Relaxed structures: amorphous La38Al30Ge17Nb15 oxide

A learned potential made each cell by melting and quenching, and DFT then relaxed it at 0 K.

A cell of the glass, with its volume free (Al11Ge6La14Nb5O62), relaxed in r2SCAN+rVV10:
98
Lattice="11.0473 0 0 0 11.0473 0 0 0 11.0473" pbc="T T T"
Nb 7.729 11.041 0.037
La 4.401 0.866 0.089
O 3.063 4.022 0.18
Nb 9.418 5.151 0.151
O 8.148 8.273 0.543
O 2.197 1.202 0.597
Nb 1.475 3.007 0.579
O 10.75 1.899 0.739
O 1.707 8.874 0.752
O 6.198 10.304 0.814
O 8.638 3.693 1.038
Ge 0.619 7.383 1.036
O 5.433 2.883 1.153
O 4.944 7.217 1.415
O 10.252 6.082 1.559
O 10.372 8.592 1.567
O 8.011 1.034 1.722
Al 9.337 2.2 1.7
La 0.493 10.876 1.653
O 1.759 6.508 2.027
La 3.937 5.337 2.245
O 1.424 3.6 2.283
O 7.717 6.302 2.348
Ge 8.705 7.771 2.282
O 4.284 0.29 2.454
La 5.359 9.154 2.83
O 7.764 9.052 3.102
O 9.941 1.802 3.298
La 6.044 2.276 3.298
La 0.285 5.34 3.595
O 1.626 0.63 3.652
O 6.055 4.51 3.65
Al 3.329 0.778 3.836
Al 7.567 5.409 3.842
O 9.743 7.26 3.754
O 10.891 9.887 3.934
O 3.67 2.478 4.163
O 9.061 4.351 4.188
O 4.126 7.558 4.339
O 6.18 10.864 4.396
O 2.643 5.116 4.478
La 8.556 10.748 4.506
Al 10.723 8.334 4.688
Al 0.671 0.025 4.962
Nb 9.828 2.748 5.037
O 0.676 3.354 5.021
Al 2.5 3.434 5.107
O 0.955 7.2 5.098
O 7.976 1.979 5.155
O 3.723 10.784 5.238
O 7.416 6.462 5.257
Nb 2.895 6.899 5.497
O 10.451 0.966 5.717
O 9.631 8.736 6.011
Ge 5.528 10.692 6.043
Al 8.562 7.358 6.233
O 1.311 10.371 6.399
O 5.39 1.378 6.675
O 7.31 10.555 6.67
O 2.965 3.092 6.796
O 3.756 5.824 6.785
O 2.591 8.222 6.818
Al 3.04 9.996 6.785
O 9.601 3.21 6.949
La 5.962 6.201 7.134
O 9.503 6.162 7.078
O 4.801 9.495 7.075
O 7.439 8.04 7.463
La 7.63 1.805 7.577
Ge 3.937 1.883 7.612
Al 8.912 4.666 7.683
O 7.198 4.285 7.797
O 3.059 0.421 7.984
La 0.414 7.526 8.047
Ge 8.198 9.63 8.077
O 9.171 0.162 8.172
O 0.917 5.247 8.166
La 0.437 0.542 8.296
O 9.521 8.698 8.904
La 3.084 4.924 8.997
O 4.608 2.651 9.055
Al 0.184 4.018 9.133
O 1.316 9.633 9.206
O 1.152 2.598 9.305
O 9.493 4.245 9.302
O 5.283 5.82 9.4
O 7.151 9.888 9.507
O 2.506 7.164 9.636
O 7.192 1.522 10.126
Ge 2.531 8.818 10.196
La 6.397 3.908 10.381
O 4.082 9.552 10.413
O 7.893 5.869 10.492
O 10.804 7.261 10.482
La 5.998 7.874 10.518
Al 9.631 8.689 10.695
O 0.309 4.504 10.863
O 9.588 10.492 10.977

A cell of the glass, with its volume free (Al11Ge6La13Nb6O63), relaxed in r2SCAN+rVV10:
99
Lattice="11.0907 0 0 0 11.0907 0 0 0 11.0907" pbc="T T T"
O 7.515 4.583 0.017
La 2.346 1.048 0.055
O 2.444 3.287 0.175
O 9.109 0.138 0.263
La 7.26 8.948 0.291
O 4.791 9.341 0.26
O 10.912 8.461 0.36
O 0.561 5.296 0.481
La 4.049 4.627 0.834
Nb 10.328 6.66 0.78
O 8.538 7.101 1.06
O 2.239 9.622 1.058
O 3.52 6.816 1.395
Ge 5.742 1.595 1.494
La 0.295 3.329 1.747
O 6.726 0.171 1.803
O 8.655 2.506 1.818
Nb 4.197 8.479 1.792
Nb 7.85 4.342 1.866
O 4.147 1.131 1.995
O 9.592 5.011 2.033
O 6.02 3.222 2.089
Nb 8.743 0.215 2.19
O 8.717 9.526 2.404
O 1.711 1.348 2.488
O 0.091 7.144 2.505
O 5.973 8.4 2.455
O 6.774 5.555 2.776
O 3.32 3.705 2.973
O 10.266 0.764 3.162
O 3.565 9.462 3.267
La 1.247 10.091 3.351
Nb 3.022 2.046 3.76
La 7.906 7.553 3.781
O 7.864 0.842 3.959
O 10.782 3.216 4.105
La 5.604 10.541 4.108
Ge 0.239 6.916 4.223
Nb 9.136 2.201 4.378
O 7.995 3.654 4.36
La 5.436 4.426 4.476
O 1.647 5.592 4.457
O 4.757 1.956 4.618
O 10.232 8.31 4.641
O 1.653 8.054 4.691
O 4.328 6.503 4.752
O 2.408 0.282 4.875
O 7.219 9.243 5.012
O 10.396 5.676 5.128
O 2.137 3.061 5.208
Al 0.664 4.259 5.189
Ge 2.759 6.769 5.331
O 7.007 6.02 5.654
O 9.348 2.034 6.231
O 5.66 0.147 6.253
Al 10.089 8.73 6.315
O 9.929 10.454 6.351
Al 5.112 1.802 6.65
Al 2.435 0.168 6.66
O 5.214 3.618 6.72
La 8.931 4.694 6.744
O 0.479 3.904 6.904
Al 2.018 2.777 7.004
O 2.274 6.827 7.007
O 3.42 1.553 7.09
O 8.862 7.717 7.118
Al 10.361 0.859 7.15
O 0.993 1.183 7.19
Ge 6.356 6.661 7.154
La 7.502 10.235 7.173
O 2.661 9.673 7.32
O 6.152 8.356 7.467
O 4.747 6.164 7.688
O 0.035 8.379 7.739
Al 1.746 8.283 7.796
Al 4.42 4.459 8.109
O 6.205 1.713 8.196
O 2.755 3.878 8.213
O 7.372 5.72 8.326
O 9.527 0.667 8.685
O 9.477 3.843 8.73
Al 9.689 7.75 8.7
La 4.562 8.628 9.113
La 0.593 4.387 9.39
O 6.43 10.328 9.426
Ge 5.527 0.756 9.48
O 9.03 9.145 9.514
O 3.873 0.271 9.623
O 2.13 8.111 9.568
O 5.122 4.534 9.755
O 10.172 6.483 9.795
Al 6.573 5.559 9.899
Al 9.948 10.58 9.929
La 8.624 2.4 10.141
O 0.633 10.556 10.072
O 6.108 7.177 10.342
O 6.014 1.811 10.85
O 10.911 2.534 10.766
Ge 1.297 9.065 10.79

A cell of the glass, with its volume free (Al11Ge6La14Nb5O62), relaxed in r2SCAN+rVV10:
98
Lattice="11.0106 0 0 0 11.0106 0 0 0 11.0106" pbc="T T T"
Al 10.429 7.26 0.09
O 9.023 0.601 0.479
O 3.135 8.009 0.641
La 2.554 5.647 0.874
O 5.009 3.943 1.025
O 8.906 7.321 1.031
O 0.319 6.179 1.068
O 4.891 10.247 1.445
Ge 6.018 5.297 1.466
Al 4.728 8.343 1.514
La 10.986 10.966 1.537
O 1.644 1.597 1.725
La 7.198 0.16 2.032
La 9.659 4.789 1.96
O 4.793 6.434 1.992
O 6.587 8.449 2.344
O 9.299 9.591 2.481
O 7.335 5.033 2.571
O 2.683 4.073 2.705
Nb 8.406 8.054 2.848
O 5.588 1.822 2.948
Ge 1.57 2.779 3.02
O 2.074 6.719 3.116
O 8.19 2.156 3.236
O 1.822 9.98 3.197
La 3.886 0.236 3.285
O 10.927 3.352 3.293
O 4.178 8.526 3.451
O 10.412 0.799 3.732
O 9.092 6.523 3.756
Nb 2.155 8.248 4.02
Ge 6.68 2.482 4.131
Al 9.695 2.361 4.236
Al 5.907 8.578 4.169
O 5.959 10.41 4.222
La 4.004 5.478 4.31
Al 7.589 5.389 4.372
O 1.939 1.918 4.538
O 6.242 6.72 4.512
O 6.214 4.098 4.717
O 7.884 8.729 4.656
O 8.95 4.029 4.786
O 0.432 8.517 4.77
La 0.611 10.903 5.378
O 2.373 4.481 5.571
O 7.029 1.725 5.686
O 4.213 1.988 5.656
O 2.878 7.487 5.747
O 3.287 10.157 5.835
Al 2.588 2.815 6.048
O 5.464 8.52 6.038
O 8.025 5.951 6.087
O 10.06 2.245 6.178
La 9.756 7.822 6.201
La 7.087 10.488 6.375
O 9.448 10.682 6.528
Ge 3.747 0.625 6.702
Nb 9.515 4.269 6.688
O 4.915 5.695 6.686
Nb 6.464 6.893 6.689
Al 3.821 8.657 6.668
O 10.673 5.777 6.773
O 2.099 1.201 7.029
La 5.857 3.205 7.192
O 0.525 9.132 7.45
O 7.693 8.278 7.465
Ge 9.709 1.078 7.616
O 8.071 4.021 7.704
La 2.337 5.566 7.689
O 5.108 0.475 7.753
O 3.09 3.378 7.759
O 10.69 3.615 8.233
O 8.177 1.317 8.44
O 3.99 8.663 8.386
O 6.5 6.348 8.521
O 10.95 0.656 8.756
Nb 1.02 9.268 9.206
La 1.819 2.123 9.387
O 5.658 3.684 9.411
O 1.876 7.613 9.381
O 10.012 6.319 9.633
Ge 10.642 4.635 9.717
Al 5.615 5.39 9.667
O 3.968 5.986 9.734
O 2.215 10.568 9.745
O 1.42 4.592 9.888
Al 3.723 7.746 9.943
O 7.184 10.195 9.863
La 7.567 7.954 9.951
Al 7.936 0.765 10.119
La 4.791 10.641 10.111
O 3.827 1.792 10.444
O 10.716 8.945 10.608
O 5.354 8.251 10.698
Al 5.256 2.707 10.818
O 6.502 1.47 10.951
O 9.917 3.722 10.987
O 6.738 5.793 10.977

A cell of the glass, with its volume free (Al10Ge6La14Nb6O63), relaxed in r2SCAN+rVV10:
99
Lattice="11.0695 0 0 0 11.0695 0 0 0 11.0695" pbc="T T T"
O 0.927 1.55 0.217
O 4.587 6.29 0.384
La 0.152 7.16 0.355
O 6.516 8.589 0.366
O 10.831 9.925 0.419
Al 1.235 10.887 0.448
O 8.91 3.966 0.722
La 3.997 8.739 0.776
O 3.993 2.114 1.031
Nb 6.76 10.592 0.97
Al 7.965 7.782 1.153
O 6.238 4.041 1.306
O 6.888 1.388 1.39
La 1.865 3.394 1.351
O 1.875 7.937 1.65
Al 5.555 2.446 1.793
Al 9.842 10.191 1.829
O 8.223 9.485 1.892
Nb 5.194 5.838 2.025
O 9.806 0.871 2.075
O 9.51 7.182 2.062
O 1.956 10.529 2.06
O 7.037 6.601 2.182
O 3.806 4.62 2.495
O 5.449 10.242 2.453
La 8.434 4.672 2.938
O 4.538 7.361 2.892
Ge 1.395 8.926 3.046
O 10.709 9.433 3.154
O 10.861 3.266 3.283
O 5.243 2.225 3.553
La 3.397 0.42 3.651
O 2.665 2.746 3.67
Al 9.964 7.729 3.686
Nb 9.928 1.562 3.884
Al 4.233 3.68 3.949
O 6.011 4.794 4.023
O 0.648 7.461 4.041
O 8.356 2.628 4.063
La 6.199 8.547 4.119
O 2.736 9.162 4.172
O 8.744 11.057 4.339
O 0.631 1.274 4.545
Al 1.182 3.151 4.534
O 9.531 6.083 4.485
O 1.273 4.99 4.665
O 8.606 8.411 4.686
La 2.781 6.944 5.228
La 6.809 1.315 5.415
O 3.885 4.62 5.425
Ge 10.935 5.711 5.403
O 5.148 10.336 5.388
Al 5.543 5.365 5.64
O 5.225 7.078 5.58
Ge 9.002 9.842 5.636
O 2.745 0.236 5.977
O 9.75 1.569 6.095
O 1.745 2.948 6.215
O 10.465 4.248 6.342
O 10.598 9.66 6.327
Ge 3.831 10.061 6.532
O 4.887 2.53 6.563
O 7.666 10.378 6.621
O 0.423 6.844 6.67
O 7.737 3.109 6.847
La 0.788 0.766 7.045
O 3.112 8.509 6.998
Ge 9.455 3.01 7.074
Nb 3.293 3.397 7.196
O 5.962 4.886 7.274
O 2.827 5.142 7.815
Ge 10.951 8.319 7.76
O 9.186 8.288 8.075
O 6.198 1.213 8.224
Nb 6.286 3.084 8.238
O 1.041 9.613 8.271
O 4.114 10.384 8.272
O 2.408 2.211 8.432
O 9.181 5.348 8.418
O 6.618 7.63 8.386
O 10.264 2.591 8.582
La 0.545 4.91 8.68
La 6.829 9.979 8.8
Al 2.707 9.27 8.868
La 4.752 6.24 9.015
Nb 8.214 6.777 9.024
O 4.635 3.52 9.089
O 0.339 7.214 9.148
O 3.389 7.939 9.74
O 7.394 2.963 9.794
La 3.922 1.23 9.911
O 6.924 5.608 10.042
O 2.494 10.359 10.393
O 8.089 10.955 10.584
O 8.845 7.397 10.694
O 5.369 10.658 10.745
La 9.458 1.83 10.86
Al 7.369 4.239 11.004
O 0.971 4.934 10.952

A cell of the glass, with its volume free (Al11Ge7La14Nb5O64), relaxed in r2SCAN+rVV10:
101
Lattice="11.1316 0 0 0 11.1316 0 0 0 11.1316" pbc="T T T"
La 2.25 7.359 0.222
O 8.187 4.824 0.264
La 5.185 10.798 0.432
Al 5.127 3.36 0.544
O 5.406 6.735 0.524
O 3.39 3.605 0.648
O 0.298 8.83 0.604
La 7.831 7.412 0.679
O 5.552 1.77 1.153
O 8.624 9.614 1.406
O 1.348 1.624 1.476
O 8.35 1.847 1.535
O 10.312 4.09 1.709
Nb 8.258 3.688 1.779
O 6.175 4.089 1.867
Al 8.592 0.108 2.044
O 9.657 6.846 2.084
O 1.261 5.954 2.156
O 2.395 8.651 2.414
La 2.231 3.703 2.601
Ge 10.716 5.587 2.599
O 4.376 10.898 2.679
O 10.186 0.265 2.832
Al 0.605 1.05 2.926
La 10.581 8.98 2.852
Al 5.611 5.326 3.003
O 6.707 6.704 2.966
O 3.89 5.399 3.24
Ge 3.041 10.005 3.324
O 7.505 0.065 3.44
La 5.719 1.666 3.541
O 8.26 4.052 3.574
O 1.698 11.066 3.762
O 0.468 2.329 4.131
O 8.572 8.601 4.134
O 10.878 5.556 4.32
La 2.358 7.017 4.308
O 3.72 2.687 4.412
Ge 7.444 7.307 4.432
O 5.867 4.523 4.616
O 3.627 9.174 4.766
Al 7.498 10.064 4.849
O 0.517 8.488 4.863
La 9.365 1.649 5.149
O 2.09 4.721 5.132
O 6.403 8.547 5.185
O 7.18 2.409 5.374
Nb 4.01 4.427 5.433
Al 7.554 4.241 5.468
O 7.891 6.097 5.596
O 5.911 10.938 5.595
Al 5.007 9.423 5.823
O 8.903 10.636 5.75
O 9.398 3.875 6.015
O 4.163 6.296 5.963
La 1.868 1.405 6.059
Nb 0.031 4.631 6.082
Ge 0.87 8.815 6.551
O 2.024 7.495 6.805
O 1.743 10.292 6.805
O 4.086 3.707 7.09
O 0.952 3.437 7.159
O 10.886 6.012 7.191
O 10.758 0.887 7.303
La 5.804 1.664 7.304
O 6.778 4.229 7.267
Al 3.67 7.24 7.372
O 4.528 8.765 7.364
O 3.574 1.106 7.455
O 10.484 8.969 7.458
Al 9.41 10.571 7.466
La 8.842 7.104 7.731
O 8.093 0.792 7.893
O 7.953 9.329 7.889
La 3.125 10.318 8.751
O 8.842 4.956 8.859
O 5.533 10.936 8.854
O 3.912 6.545 8.991
Al 11.086 1.072 9.083
Nb 7.004 4.56 9.062
Ge 6.991 10.036 9.132
O 6.625 6.486 9.156
La 2.978 4.053 9.317
O 1.335 8.455 9.332
O 9.859 10.687 9.27
Ge 8.298 1.347 9.56
O 7.135 2.634 9.559
O 1.193 2.422 9.768
O 9.832 2.063 9.942
Ge 5.192 7.393 10.05
O 9.575 7.775 9.956
Nb 10.902 9.154 9.983
O 5.313 4.133 10.076
O 0.981 11.072 10.072
La 10.588 4.347 10.257
O 1.407 5.415 10.278
O 6.507 8.775 10.276
O 7.57 0.022 10.486
O 3.979 8.752 10.47
O 3.45 0.716 10.645
Al 1.842 1.248 10.977

A cell of the glass, with its volume free (Al11Ge6La13Nb6O63), relaxed in r2SCAN+rVV10:
99
Lattice="11.0859 0 0 0 11.0859 0 0 0 11.0859" pbc="T T T"
O 0.848 2.227 0.036
La 2.794 9.532 0.102
O 8.885 3.976 0.389
Al 6.337 9.767 0.475
O 3.989 7.398 0.555
O 6.169 0.352 0.997
La 7.788 2.105 1.213
O 1.15 10.902 1.446
O 6.893 5.925 1.467
Ge 0.233 5.02 1.638
Nb 0.531 1.647 1.716
O 6.095 8.827 1.913
O 10.382 8.922 1.935
O 9.872 0.756 1.963
O 3.644 10.888 1.966
O 4.879 2.313 2.119
La 8.28 7.728 2.126
O 10.884 3.435 2.298
O 1.78 5.436 2.329
Ge 5.091 0.594 2.433
O 10.174 6.099 2.383
La 4.532 7.422 2.817
O 2.436 8.769 2.772
Al 10.135 10.32 2.952
O 1.814 1.588 3.15
O 7.27 3.416 3.103
O 4.39 4.884 3.057
Al 2.156 10.582 3.1
Al 5.508 3.546 3.195
O 8.581 9.86 3.537
Al 2.749 4.927 3.728
La 0.693 7.656 3.769
O 6.038 0.325 3.87
La 9.198 4.387 4.065
O 0.426 10.351 4.056
O 8.054 6.424 4.23
Al 7.162 10.17 4.482
O 3.204 10.958 4.531
O 2.878 6.485 4.584
Al 1.396 2.233 4.764
O 0.205 5.427 4.806
O 10.715 2.165 4.888
O 5.241 3.084 4.922
O 2.261 3.743 4.906
O 6.385 8.657 4.895
O 5.419 6.158 5.387
Al 6.992 7.123 5.409
O 7.889 0.018 5.791
Ge 5.287 4.482 5.956
O 11.005 7.667 6.13
O 3.223 8.628 6.095
Ge 3.216 10.386 6.119
La 10.187 0.412 6.157
O 2.045 1.771 6.39
O 9.339 4.816 6.495
Nb 3.549 6.818 6.485
La 6.35 1.508 6.616
Nb 11.042 5.758 6.594
Al 2.341 3.487 6.944
O 6.693 4.069 6.883
O 3.789 4.617 6.86
O 1.669 10.51 7.035
O 7.572 6.858 7.058
O 1.923 6.457 7.231
O 4.436 10.968 7.233
O 0.769 4.189 7.391
Al 7.927 5.183 7.472
O 8.604 1.758 7.672
O 4.777 7.108 7.861
La 0.917 8.508 8.164
O 0.109 1.421 8.337
Nb 1.87 0.879 8.431
O 6.831 10.693 8.441
O 10.485 6.435 8.537
O 9.443 10.058 8.486
O 2.615 2.668 8.592
Ge 8.386 0.397 8.779
O 5.534 1.729 8.893
La 7.359 8.318 8.915
Al 5.054 11.074 9.005
O 8.258 4.733 9.09
La 10.178 3.309 9.315
O 2.874 8.029 9.345
O 1.145 10.488 9.599
O 3.418 0.434 9.747
O 3.636 5.063 9.943
Nb 4.231 6.754 9.886
O 6.203 6.531 9.971
O 5.257 9.618 10.146
O 8.878 1.143 10.302
Ge 10.463 6.625 10.285
La 4.186 2.778 10.41
O 0.269 8.1 10.494
O 8.819 6.82 10.815
O 0.23 5.187 10.944
Nb 7.404 5.128 10.972
O 7.96 9.405 11.012
La 10.264 10.184 10.95
O 6.292 3.621 11.063
